Relaxed surfaces of W3MoAl4B4 (Amm2)

Miller indices refer to the conventional cell with roughly a = 6.2 Å, b = 3.2 Å, c = 13.9 Å. A slab's termination, or an adsorbate's site, needn't be the most stable one. Unless it was free, the lattice is the bulk crystal's, which may come from another functional.

A (001) slab (8 Al, 8 B, 2 Mo and 6 W atoms), relaxed in r2SCAN with the first 8 atoms held:
24
Lattice="3.2032 0 0 0 6.2052 0 0 0 27.2693" pbc="T T F"
W 1.602 1.548 11.397
W 1.602 4.658 11.397
Al 0 0 12.927
Al 0 3.103 12.933
Al 1.602 1.544 14.336
Al 1.602 4.662 14.336
Mo 0 0 15.846
W 0 3.103 15.865
Al 0 1.565 7.369
Al 0 4.641 7.369
Mo 1.602 0 8.897
W 1.602 3.103 8.949
B 0 1.55 9.665
B 0 4.655 9.665
B 0 0 10.615
B 0 3.103 10.64
B 1.602 1.552 16.637
B 1.602 4.653 16.637
B 1.602 0 17.598
B 1.602 3.103 17.607
W 0 1.546 18.331
W 0 4.659 18.331
Al 1.602 0 19.909
Al 1.602 3.103 19.9

A (106) slab (20 Al, 20 B, 5 Mo and 15 W atoms), relaxed in r2SCAN with the first 28 atoms held:
60
Lattice="3.2032 0 0 -1.6016 19.8764 0 0 0 28.103" pbc="T T F"
B 0 4.522 11.697
Al 0 11.149 11.719
Al 1.602 15.992 12.034
B 0 2.735 12.052
W 1.602 1.01 12.225
W 1.602 9.153 12.605
B 0 7.431 12.785
Al 0 14.041 12.801
B 0 5.644 13.13
Al 1.602 18.9 13.116
W 1.602 3.923 13.315
Mo 1.602 12.066 13.675
B 0 10.334 13.872
Al 0 16.961 13.894
Al 0 1.928 14.209
B 0 8.547 14.227
W 1.602 6.821 14.4
W 1.602 14.965 14.78
B 0 13.243 14.96
Al 0 19.852 14.976
Al 0 4.836 15.291
B 0 11.456 15.305
W 1.602 9.734 15.49
Mo 1.602 17.877 15.85
B 0 16.146 16.046
Al 1.602 2.896 16.069
Al 0 7.739 16.384
B 0 14.358 16.401
Al 1.602 19.427 7.391
W 0 17.461 8.344
Al 0 2.471 8.45
B 1.602 15.847 8.549
Mo 1.602 0.494 9.361
Al 0 5.337 9.53
B 1.602 18.666 9.538
W 0 15.233 10.03
B 1.602 16.896 9.957
W 1.602 3.349 10.473
B 0 1.651 10.609
Al 0 8.245 10.643
Al 1.602 13.128 10.774
B 1.602 19.758 10.961
W 0 18.039 11.144
Mo 1.602 6.243 11.534
W 1.602 12.644 16.53
W 0 0.849 16.946
B 0 19.004 17.121
Al 1.602 5.752 17.305
Al 0 10.636 17.456
B 0 17.23 17.483
W 1.602 15.532 17.631
B 1.602 1.988 18.136
Mo 0 3.656 18.061
B 1.602 0.213 18.556
Al 0 13.534 18.559
W 1.602 18.395 18.702
B 1.602 3.015 19.542
W 0 1.403 19.749
Al 0 16.411 19.654
Al 0 19.321 20.702

A (211) slab (20 Al, 20 B, 5 Mo and 15 W atoms), relaxed in r2SCAN with the first 20 atoms held:
60
Lattice="7.1477 0 0 -1.4355 8.8026 0 0 0 24.494" pbc="T T F"
Mo 5.559 0.907 10.396
W 4.859 5.311 10.399
B 5.971 3.234 10.52
B 5.253 7.633 10.522
B -0.252 2.29 11.771
B -0.96 6.693 11.773
W 0.864 0.215 11.891
W 0.146 4.612 11.896
Al 1.996 2.657 12.136
Al 1.284 7.059 12.137
Al 3.728 0.685 12.353
Al 3.01 5.076 12.363
Mo 4.841 3.121 12.597
W 4.142 7.525 12.6
B 5.971 1.045 12.723
B 5.253 5.448 12.72
B 6.905 0.105 13.973
B 6.178 4.504 13.972
W 0.146 2.43 14.092
W -0.572 6.826 14.097
B 0.489 2.312 7.461
Al 2.678 2.639 7.528
B -0.222 6.709 7.464
Al 1.957 7.039 7.518
W 1.494 0.179 7.669
W 0.782 4.58 7.664
Al 4.38 0.655 7.832
Al 3.664 5.057 7.828
B 6.586 1.046 8.002
B 5.867 5.438 8.014
W 5.643 3.143 8.273
Mo 4.91 7.532 8.263
B 0.46 0.101 9.606
B -0.242 4.509 9.612
W 0.847 2.398 9.747
W 0.131 6.801 9.74
Al 2.725 0.441 9.932
Al 2.014 4.844 9.935
Al 3.713 2.849 10.082
Al 2.997 7.262 10.067
Al 2.016 0.484 14.411
Al 1.296 4.881 14.411
Al 3 2.898 14.556
Al 2.279 7.292 14.585
Mo 4.137 5.34 14.742
W 4.876 0.935 14.751
B 5.253 3.231 14.88
B 4.538 7.634 14.898
W 0.086 0.217 16.22
W -0.631 4.599 16.216
B 5.558 6.705 16.427
B 6.315 2.315 16.535
Al 1.355 2.687 16.665
Al 0.605 7.081 16.685
W 4.237 3.153 16.829
Mo 3.501 7.56 16.849
Al 3.05 0.694 16.949
Al 2.33 5.103 16.947
B 5.252 1.048 17.026
B 4.529 5.42 17.004
